Relaxed structures: AgSbH6

The Ag and Sb atoms of AgSbH6 were arranged in different patterns on the sites that they share. All patterns used one cell of 16 atoms with 4 of these sites, and the atoms and the lattice relaxed.

AgSbH6 (I4/mmm), relaxed in r2SCAN (VASP):
{"group": "I4/mmm", "cell": {"a": 5.254, "c": 7.443}, "sites": [["Ag", "2a", 0, 0, 0], ["H", "4e", 0, 0, 0.2482], ["H", "8h", 0.2472, 0.2472, 0], ["Sb", "2b", 0, 0, 0.5]]}

AgSbH6 (I4/mmm), relaxed in PBEsol (VASP):
{"group": "I4/mmm", "cell": {"a": 5.246, "c": 7.42}, "sites": [["Ag", "2a", 0, 0, 0], ["H", "4e", 0, 0, 0.2441], ["H", "8h", 0.2434, 0.2434, 0], ["Sb", "2b", 0, 0, 0.5]]}

AgSbH6 (I4/mmm), relaxed in SOGGA (VASP):
{"group": "I4/mmm", "cell": {"a": 5.239, "c": 7.41}, "sites": [["Ag", "2a", 0, 0, 0], ["H", "4e", 0, 0, 0.2439], ["H", "8h", 0.2432, 0.2432, 0], ["Sb", "2b", 0, 0, 0.5]]}

AgSbH6 (P4/mmm), P4/mmm order with 67% unlike pairs, relaxed in r2SCAN (VASP):
{"group": "P4/mmm", "cell": {"a": 5.256, "c": 3.746}, "sites": [["Ag", "1c", 0.5, 0.5, 0], ["H", "1b", 0, 0, 0.5], ["H", "1d", 0.5, 0.5, 0.5], ["H", "4j", 0.254, 0.254, 0], ["Sb", "1a", 0, 0, 0]]}

AgSbH6 (P4/mmm), P4/mmm order with 67% unlike pairs, relaxed in PBEsol (VASP):
{"group": "P4/mmm", "cell": {"a": 5.242, "c": 3.752}, "sites": [["Ag", "1c", 0.5, 0.5, 0], ["H", "1b", 0, 0, 0.5], ["H", "1d", 0.5, 0.5, 0.5], ["H", "4j", 0.2586, 0.2586, 0], ["Sb", "1a", 0, 0, 0]]}

AgSbH6 (P4/mmm), P4/mmm order with 67% unlike pairs, relaxed in SOGGA (VASP):
{"group": "P4/mmm", "cell": {"a": 5.236, "c": 3.747}, "sites": [["Ag", "1c", 0.5, 0.5, 0], ["H", "1b", 0, 0, 0.5], ["H", "1d", 0.5, 0.5, 0.5], ["H", "4j", 0.2587, 0.2587, 0], ["Sb", "1a", 0, 0, 0]]}

AgSbH6 (P4/mmm), P4/mmm order with 33% unlike pairs, relaxed in r2SCAN (VASP):
{"group": "P4/mmm", "cell": {"a": 3.764, "c": 7.403}, "sites": [["Ag", "1c", 0.5, 0.5, 0], ["H", "2e", 0, 0.5, 0.5], ["H", "2f", 0, 0.5, 0], ["H", "2h", 0.5, 0.5, 0.242], ["Sb", "1d", 0.5, 0.5, 0.5]]}

AgSbH6 (P4/mmm), P4/mmm order with 33% unlike pairs, relaxed in PBEsol (VASP):
{"group": "P4/mmm", "cell": {"a": 3.76, "c": 7.4}, "sites": [["Ag", "1c", 0.5, 0.5, 0], ["H", "2e", 0, 0.5, 0.5], ["H", "2f", 0, 0.5, 0], ["H", "2h", 0.5, 0.5, 0.2393], ["Sb", "1d", 0.5, 0.5, 0.5]]}

AgSbH6 (P4/mmm), P4/mmm order with 33% unlike pairs, relaxed in SOGGA (VASP):
{"group": "P4/mmm", "cell": {"a": 3.755, "c": 7.391}, "sites": [["Ag", "1c", 0.5, 0.5, 0], ["H", "2e", 0, 0.5, 0.5], ["H", "2f", 0, 0.5, 0], ["H", "2h", 0.5, 0.5, 0.2392], ["Sb", "1d", 0.5, 0.5, 0.5]]}
